Relaxed surfaces of CuNbO3 (C2/m)

Miller indices refer to the conventional cell with roughly a = 9.5 Å, b = 8.4 Å, c = 6.8 Å, beta = 90.9°. A slab's termination, or an adsorbate's site, needn't be the most stable one. Unless it was free, the lattice is the bulk crystal's, which may come from another functional.

A (001) slab (16 Cu, 16 Nb and 48 O atoms), relaxed in r2SCAN:
80
Lattice="6.4055 0 0 1.4053 12.7338 0 0 0 28.2689" pbc="T T F"
O 4.478 4.462 7.719
O 5.181 10.829 7.719
Cu 2.668 4.644 8.08
Cu 3.371 11.011 8.08
O 1.022 4.729 8.939
O 1.724 11.095 8.939
O 4.557 0.397 9.141
O 5.259 6.764 9.141
Nb 5.48 4.767 9.185
Nb 6.183 11.134 9.185
Cu 2.671 0.759 9.324
Cu 3.374 7.126 9.324
O 5.543 2.926 9.96
O 6.246 9.293 9.96
O 1.054 0.769 10.34
O 1.757 7.135 10.34
O 3.718 4.84 10.379
O 4.421 11.207 10.379
Nb 5.424 1.271 10.748
Nb 6.126 7.638 10.748
Nb 1.949 5.031 10.875
Nb 2.652 11.398 10.875
O 6.295 5.508 11.137
O 6.998 11.875 11.137
O 3.684 1.36 11.617
O 1.671 3.324 11.555
O 4.387 7.727 11.617
O 2.374 9.691 11.555
Nb 1.913 1.566 12.361
Nb 2.615 7.933 12.361
O 6.226 1.583 12.519
O 6.929 7.95 12.519
O 2.352 5.9 12.593
O 3.055 12.267 12.593
Cu 5.546 4.936 12.706
Cu 6.248 11.303 12.706
Cu 5.511 0.928 14.099
O 2.254 1.973 14.068
Cu 6.214 7.295 14.099
O 2.956 8.34 14.068
O 4.768 4.316 14.201
Cu 1.511 5.362 14.169
O 5.471 10.683 14.201
Cu 2.213 11.728 14.169
Cu 1.476 1.354 15.563
Cu 2.179 7.72 15.563
O 4.67 0.39 15.676
O 0.795 4.707 15.75
O 5.372 6.756 15.676
O 1.498 11.074 15.75
Nb 5.109 4.723 15.908
Nb 5.812 11.09 15.908
O 5.351 2.966 16.714
O 3.337 4.93 16.652
O 6.053 9.332 16.714
O 4.04 11.297 16.652
O 0.727 0.781 17.132
O 1.429 7.148 17.132
Nb 5.073 1.258 17.394
Nb 5.775 7.625 17.394
Nb 1.598 5.018 17.521
Nb 2.301 11.385 17.521
O 3.304 1.449 17.89
O 5.968 5.521 17.929
O 4.006 7.816 17.89
O 6.67 11.888 17.929
O 1.478 3.363 18.309
O 2.181 9.73 18.309
Cu 4.351 5.531 18.945
Cu 5.053 11.898 18.945
Nb 1.542 1.522 19.084
O 2.465 5.893 19.128
Nb 2.244 7.889 19.084
O 3.168 12.26 19.128
O 6 1.561 19.33
O 6.703 7.928 19.33
Cu 4.354 1.646 20.189
Cu 5.056 8.013 20.189
O 2.543 1.827 20.55
O 3.246 8.194 20.55

A (001) slab with H added as an adsorbate (16 Cu, 1 H, 16 Nb and 48 O atoms, net moment 1 μB), relaxed in r2SCAN with the first 42 atoms held:
81
Lattice="6.4055 0 0 1.4053 12.7338 0 0 0 28.2689" pbc="T T F"
O 4.478 4.462 6.469
O 5.181 10.829 6.469
Cu 2.668 4.644 6.83
Cu 3.371 11.011 6.83
O 1.022 4.729 7.689
O 1.724 11.095 7.689
O 4.557 0.397 7.891
Nb 5.48 4.767 7.935
O 5.259 6.764 7.891
Nb 6.183 11.134 7.935
Cu 2.671 0.759 8.074
Cu 3.374 7.126 8.074
O 5.543 2.926 8.71
O 6.246 9.293 8.71
O 1.054 0.769 9.09
O 3.718 4.84 9.129
O 1.757 7.135 9.09
O 4.421 11.207 9.129
Nb 5.424 1.271 9.498
Nb 6.126 7.638 9.498
Nb 1.949 5.031 9.625
Nb 2.652 11.398 9.625
O 6.295 5.508 9.887
O 6.998 11.875 9.887
O 1.671 3.324 10.305
O 2.374 9.691 10.305
O 3.684 1.36 10.367
O 4.387 7.727 10.367
Nb 1.913 1.566 11.111
Nb 2.615 7.933 11.111
O 6.226 1.583 11.269
O 2.352 5.9 11.343
O 6.929 7.95 11.269
O 3.055 12.267 11.343
Cu 5.546 4.936 11.456
Cu 6.248 11.303 11.456
Cu 5.511 0.928 12.849
O 2.254 1.973 12.818
Cu 6.214 7.295 12.849
O 2.956 8.34 12.818
Cu 1.511 5.362 12.919
Cu 2.213 11.728 12.919
O 5.456 10.645 12.93
O 4.776 4.364 12.978
Cu 1.494 1.305 14.287
Cu 2.159 7.745 14.314
O 5.386 6.769 14.428
O 4.72 0.378 14.457
O 0.807 4.706 14.49
O 1.499 10.978 14.483
Nb 5.839 11.163 14.6
Nb 5.12 4.675 14.707
O 4.049 11.35 15.345
O 5.336 2.913 15.449
O 3.385 4.977 15.493
O 5.893 9.372 15.538
O 0.801 0.693 15.846
O 1.439 7.177 15.9
Nb 5.855 7.632 16.089
Nb 2.343 11.336 16.238
Nb 5.197 1.237 16.302
Nb 1.579 4.955 16.284
O 6.011 5.46 16.659
O 6.744 11.83 16.701
O 3.451 1.331 16.862
O 1.568 3.261 16.912
O 4.17 7.399 16.905
O 2.36 9.618 16.944
Cu 5.056 11.687 17.623
Cu 4.302 5.518 17.74
Nb 1.637 1.428 17.854
O 2.329 5.862 17.933
Nb 2.231 7.882 17.889
O 3.2 12.187 17.918
O 6.117 1.55 17.984
O 6.735 8.018 18.135
Cu 3.61 3.491 19.044
H 4.709 4.544 18.99
Cu 5.089 8.329 18.968
O 2.384 2.123 19.327
O 3.256 8.296 19.308

A (001) slab with H added as an adsorbate (16 Cu, 1 H, 16 Nb and 48 O atoms, net moment 1 μB), relaxed in r2SCAN with the first 42 atoms held:
81
Lattice="6.4055 0 0 1.4053 12.7338 0 0 0 28.2689" pbc="T T F"
O 4.478 4.462 6.469
O 5.181 10.829 6.469
Cu 2.668 4.644 6.83
Cu 3.371 11.011 6.83
O 1.022 4.729 7.689
O 1.724 11.095 7.689
O 4.557 0.397 7.891
Nb 5.48 4.767 7.935
O 5.259 6.764 7.891
Nb 6.183 11.134 7.935
Cu 2.671 0.759 8.074
Cu 3.374 7.126 8.074
O 5.543 2.926 8.71
O 6.246 9.293 8.71
O 1.054 0.769 9.09
O 3.718 4.84 9.129
O 1.757 7.135 9.09
O 4.421 11.207 9.129
Nb 5.424 1.271 9.498
Nb 6.126 7.638 9.498
Nb 1.949 5.031 9.625
Nb 2.652 11.398 9.625
O 6.295 5.508 9.887
O 6.998 11.875 9.887
O 1.671 3.324 10.305
O 2.374 9.691 10.305
O 3.684 1.36 10.367
O 4.387 7.727 10.367
Nb 1.913 1.566 11.111
Nb 2.615 7.933 11.111
O 6.226 1.583 11.269
O 2.352 5.9 11.343
O 6.929 7.95 11.269
O 3.055 12.267 11.343
Cu 5.546 4.936 11.456
Cu 6.248 11.303 11.456
Cu 5.511 0.928 12.849
O 2.254 1.973 12.818
Cu 6.214 7.295 12.849
O 2.956 8.34 12.818
Cu 1.511 5.362 12.919
Cu 2.213 11.728 12.919
O 4.701 4.314 12.92
O 5.471 10.684 12.955
Cu 1.478 1.383 14.321
Cu 2.241 7.676 14.339
O 4.658 0.421 14.422
O 0.797 4.575 14.43
O 5.461 6.716 14.445
O 1.509 11.097 14.518
Nb 5.074 4.731 14.617
Nb 5.818 11.079 14.67
O 5.324 2.995 15.442
O 3.342 4.965 15.416
O 4.059 11.3 15.43
O 6.014 9.32 15.489
O 0.73 0.845 15.9
O 1.507 7.072 15.931
Nb 5.047 1.272 16.122
Nb 1.541 4.979 16.129
Nb 5.82 7.623 16.224
Nb 2.316 11.473 16.263
O 3.984 7.761 16.597
O 3.302 1.497 16.664
O 6.015 5.473 16.669
O 6.657 11.936 16.681
O 1.485 3.407 17.059
O 2.246 9.814 17.118
Cu 4.417 5.433 17.644
Cu 5.038 11.945 17.689
Nb 2.368 8.023 17.779
Nb 1.521 1.568 17.866
O 3.167 12.336 17.922
O 2.549 5.75 18.028
O 6.727 7.922 18.018
O 5.992 1.633 18.098
H 2.226 5.339 18.837
Cu 4.337 1.793 18.925
Cu 5.105 8.016 18.904
O 2.527 1.971 19.315
O 3.308 8.176 19.317

A (001) slab with H added as an adsorbate (16 Cu, 1 H, 16 Nb and 48 O atoms, net moment 1 μB), relaxed in r2SCAN with the first 42 atoms held:
81
Lattice="6.4055 0 0 1.4053 12.7338 0 0 0 28.2689" pbc="T T F"
O 4.478 4.462 6.469
O 5.181 10.829 6.469
Cu 2.668 4.644 6.83
Cu 3.371 11.011 6.83
O 1.022 4.729 7.689
O 1.724 11.095 7.689
O 4.557 0.397 7.891
Nb 5.48 4.767 7.935
O 5.259 6.764 7.891
Nb 6.183 11.134 7.935
Cu 2.671 0.759 8.074
Cu 3.374 7.126 8.074
O 5.543 2.926 8.71
O 6.246 9.293 8.71
O 1.054 0.769 9.09
O 3.718 4.84 9.129
O 1.757 7.135 9.09
O 4.421 11.207 9.129
Nb 5.424 1.271 9.498
Nb 6.126 7.638 9.498
Nb 1.949 5.031 9.625
Nb 2.652 11.398 9.625
O 6.295 5.508 9.887
O 6.998 11.875 9.887
O 1.671 3.324 10.305
O 2.374 9.691 10.305
O 3.684 1.36 10.367
O 4.387 7.727 10.367
Nb 1.913 1.566 11.111
Nb 2.615 7.933 11.111
O 6.226 1.583 11.269
O 2.352 5.9 11.343
O 6.929 7.95 11.269
O 3.055 12.267 11.343
Cu 5.546 4.936 11.456
Cu 6.248 11.303 11.456
Cu 5.511 0.928 12.849
O 2.254 1.973 12.818
Cu 6.214 7.295 12.849
O 2.956 8.34 12.818
Cu 1.511 5.362 12.919
Cu 2.213 11.728 12.919
O 4.753 4.312 12.941
O 5.49 10.665 12.955
Cu 1.465 1.357 14.302
Cu 2.195 7.725 14.326
O 4.653 0.377 14.415
O 5.383 6.769 14.434
O 0.804 4.69 14.503
O 1.512 11.079 14.505
Nb 5.156 4.734 14.632
Nb 5.82 11.06 14.668
O 5.344 2.965 15.438
O 3.373 4.921 15.416
O 4.049 11.279 15.403
O 6.077 9.313 15.47
O 0.74 0.79 15.887
O 1.459 7.148 15.902
Nb 5.062 1.263 16.106
Nb 5.791 7.606 16.173
Nb 1.657 5.037 16.274
Nb 2.305 11.358 16.292
O 3.341 1.475 16.734
O 5.99 5.533 16.683
O 4.03 7.824 16.674
O 6.687 11.881 16.676
O 1.498 3.402 17.108
O 2.19 9.709 17.063
Nb 1.484 1.511 17.704
Cu 4.375 5.52 17.696
Cu 5.073 11.869 17.69
O 2.499 5.904 17.918
Nb 2.262 7.88 17.873
O 3.198 12.238 17.872
O 5.973 1.584 18.043
O 6.722 7.933 18.11
Cu 4.372 1.644 18.937
Cu 5.07 8.055 18.95
O 3.262 8.23 19.334
O 2.588 1.767 19.481
H 2.366 1.213 20.236

A (001) slab (16 Cu, 16 Nb and 48 O atoms), relaxed in r2SCAN with the first 42 atoms held:
80
Lattice="6.4055 0 0 1.4053 12.7338 0 0 0 28.2689" pbc="T T F"
O 4.478 4.462 6.469
O 5.181 10.829 6.469
Cu 2.668 4.644 6.83
Cu 3.371 11.011 6.83
O 1.022 4.729 7.689
O 1.724 11.095 7.689
O 4.557 0.397 7.891
Nb 5.48 4.767 7.935
O 5.259 6.764 7.891
Nb 6.183 11.134 7.935
Cu 2.671 0.759 8.074
Cu 3.374 7.126 8.074
O 5.543 2.926 8.71
O 6.246 9.293 8.71
O 1.054 0.769 9.09
O 3.718 4.84 9.129
O 1.757 7.135 9.09
O 4.421 11.207 9.129
Nb 5.424 1.271 9.498
Nb 6.126 7.638 9.498
Nb 1.949 5.031 9.625
Nb 2.652 11.398 9.625
O 6.295 5.508 9.887
O 6.998 11.875 9.887
O 1.671 3.324 10.305
O 2.374 9.691 10.305
O 3.684 1.36 10.367
O 4.387 7.727 10.367
Nb 1.913 1.566 11.111
Nb 2.615 7.933 11.111
O 6.226 1.583 11.269
O 2.352 5.9 11.343
O 6.929 7.95 11.269
O 3.055 12.267 11.343
Cu 5.546 4.936 11.456
Cu 6.248 11.303 11.456
Cu 5.511 0.928 12.849
O 2.254 1.973 12.818
Cu 6.214 7.295 12.849
O 2.956 8.34 12.818
Cu 1.511 5.362 12.919
Cu 2.213 11.728 12.919
O 4.707 4.328 12.923
O 5.494 10.698 12.974
Cu 1.493 1.31 14.294
Cu 2.209 7.705 14.329
O 0.749 4.662 14.427
O 5.405 6.753 14.432
O 4.722 0.38 14.469
O 1.547 11.023 14.53
Nb 5.048 4.693 14.639
Nb 5.859 11.157 14.666
O 5.278 2.944 15.42
O 3.312 5.014 15.351
O 6.056 9.346 15.514
O 4.08 11.275 15.456
O 0.808 0.704 15.864
O 1.469 7.121 15.911
Nb 5.81 7.636 16.123
Nb 1.524 4.958 16.164
Nb 5.182 1.279 16.299
Nb 2.337 11.375 16.293
O 5.986 5.459 16.658
O 4.045 7.712 16.687
O 6.731 11.873 16.718
O 1.536 3.242 16.752
O 3.453 1.373 16.908
O 2.237 9.704 17.14
Cu 5.033 11.8 17.639
Cu 4.366 5.443 17.687
Nb 2.266 7.87 17.833
Nb 1.625 1.497 17.865
O 2.435 5.748 17.943
O 6.109 1.62 17.962
O 3.177 12.273 17.983
O 6.73 7.866 18.094
Cu 2.539 4.161 18.937
Cu 5.087 7.898 18.969
O 2.234 2.378 19.315
O 3.267 8.056 19.317

A (001) slab (16 Cu, 16 Nb and 48 O atoms), relaxed in HSE06+D4 with the first 42 atoms held:
80
Lattice="6.4055 0 0 1.4053 12.7338 0 0 0 28.2689" pbc="T T F"
O 4.478 4.462 6.469
O 5.181 10.829 6.469
Cu 2.668 4.644 6.83
Cu 3.371 11.011 6.83
O 1.022 4.729 7.689
O 1.724 11.095 7.689
O 4.557 0.397 7.891
Nb 5.48 4.767 7.935
O 5.259 6.764 7.891
Nb 6.183 11.134 7.935
Cu 2.671 0.759 8.074
Cu 3.374 7.126 8.074
O 5.543 2.926 8.71
O 6.246 9.293 8.71
O 1.054 0.769 9.09
O 3.718 4.84 9.129
O 1.757 7.135 9.09
O 4.421 11.207 9.129
Nb 5.424 1.271 9.498
Nb 6.126 7.638 9.498
Nb 1.949 5.031 9.625
Nb 2.652 11.398 9.625
O 6.295 5.508 9.887
O 6.998 11.875 9.887
O 1.671 3.324 10.305
O 2.374 9.691 10.305
O 3.684 1.36 10.367
O 4.387 7.727 10.367
Nb 1.913 1.566 11.111
Nb 2.615 7.933 11.111
O 6.226 1.583 11.269
O 2.352 5.9 11.343
O 6.929 7.95 11.269
O 3.055 12.267 11.343
Cu 5.546 4.936 11.456
Cu 6.248 11.303 11.456
Cu 5.511 0.928 12.849
O 2.254 1.973 12.818
Cu 6.214 7.295 12.849
O 2.956 8.34 12.818
Cu 1.511 5.362 12.919
Cu 2.213 11.728 12.919
O 4.806 4.363 13.006
O 5.509 10.73 13.006
Cu 1.542 1.413 14.369
Cu 2.244 7.78 14.369
O 4.696 0.39 14.455
O 0.797 4.727 14.527
O 5.399 6.757 14.455
O 1.5 11.094 14.527
Nb 5.126 4.735 14.702
Nb 5.829 11.102 14.702
O 3.352 4.96 15.417
O 4.054 11.327 15.417
O 5.336 2.966 15.469
O 6.038 9.333 15.469
O 0.744 0.792 15.898
O 1.446 7.159 15.898
Nb 5.109 1.258 16.141
Nb 5.812 7.625 16.141
Nb 1.616 5.023 16.273
Nb 2.319 11.39 16.273
O 3.382 1.399 16.713
O 6.003 5.522 16.681
O 4.084 7.766 16.713
O 6.706 11.889 16.681
O 1.537 3.358 17.007
O 2.239 9.725 17.007
Cu 4.349 5.447 17.707
Cu 5.052 11.814 17.707
Nb 1.552 1.524 17.82
Nb 2.255 7.891 17.82
O 2.443 5.91 17.878
O 3.146 12.277 17.878
O 6.028 1.606 18.06
O 6.731 7.973 18.06
Cu 4.393 1.81 18.991
Cu 5.096 8.177 18.991
O 2.527 1.881 19.267
O 3.229 8.248 19.267

A (001) slab with H added as an adsorbate (16 Cu, 1 H, 16 Nb and 48 O atoms, net moment 1 μB), relaxed in HSE06+D4 with the first 42 atoms held:
81
Lattice="6.4055 0 0 1.4053 12.7338 0 0 0 28.2689" pbc="T T F"
O 4.478 4.462 6.469
O 5.181 10.829 6.469
Cu 2.668 4.644 6.83
Cu 3.371 11.011 6.83
O 1.022 4.729 7.689
O 1.724 11.095 7.689
O 4.557 0.397 7.891
Nb 5.48 4.767 7.935
O 5.259 6.764 7.891
Nb 6.183 11.134 7.935
Cu 2.671 0.759 8.074
Cu 3.374 7.126 8.074
O 5.543 2.926 8.71
O 6.246 9.293 8.71
O 1.054 0.769 9.09
O 3.718 4.84 9.129
O 1.757 7.135 9.09
O 4.421 11.207 9.129
Nb 5.424 1.271 9.498
Nb 6.126 7.638 9.498
Nb 1.949 5.031 9.625
Nb 2.652 11.398 9.625
O 6.295 5.508 9.887
O 6.998 11.875 9.887
O 1.671 3.324 10.305
O 2.374 9.691 10.305
O 3.684 1.36 10.367
O 4.387 7.727 10.367
Nb 1.913 1.566 11.111
Nb 2.615 7.933 11.111
O 6.226 1.583 11.269
O 2.352 5.9 11.343
O 6.929 7.95 11.269
O 3.055 12.267 11.343
Cu 5.546 4.936 11.456
Cu 6.248 11.303 11.456
Cu 5.511 0.928 12.849
O 2.254 1.973 12.818
Cu 6.214 7.295 12.849
O 2.956 8.34 12.818
Cu 1.511 5.362 12.919
Cu 2.213 11.728 12.919
O 4.801 4.384 13.019
O 5.495 10.692 12.986
Cu 1.555 1.359 14.338
Cu 2.229 7.798 14.367
O 4.728 0.365 14.474
O 0.807 4.723 14.517
O 5.406 6.761 14.455
O 1.495 10.994 14.508
Nb 5.141 4.673 14.729
Nb 5.849 11.167 14.651
O 5.338 2.91 15.44
O 4.054 11.345 15.372
O 3.404 4.973 15.516
O 5.905 9.359 15.543
O 0.797 0.691 15.845
O 1.441 7.18 15.904
Nb 5.874 7.629 16.087
Nb 2.354 11.35 16.229
Nb 5.191 1.236 16.287
Nb 1.6 4.967 16.28
O 6.026 5.471 16.669
O 6.751 11.849 16.689
O 3.46 1.344 16.848
O 1.579 3.287 16.895
O 4.196 7.419 16.906
O 2.365 9.64 16.931
Cu 4.321 5.54 17.71
Cu 5.08 11.699 17.693
Nb 1.627 1.434 17.814
O 6.119 1.569 17.944
O 2.353 5.887 17.906
Nb 2.241 7.898 17.857
O 3.178 12.21 17.897
O 6.759 8.024 18.103
H 4.713 4.53 18.926
Cu 5.111 8.341 19.004
Cu 3.618 3.454 19.075
O 2.345 2.09 19.293
O 3.232 8.301 19.277
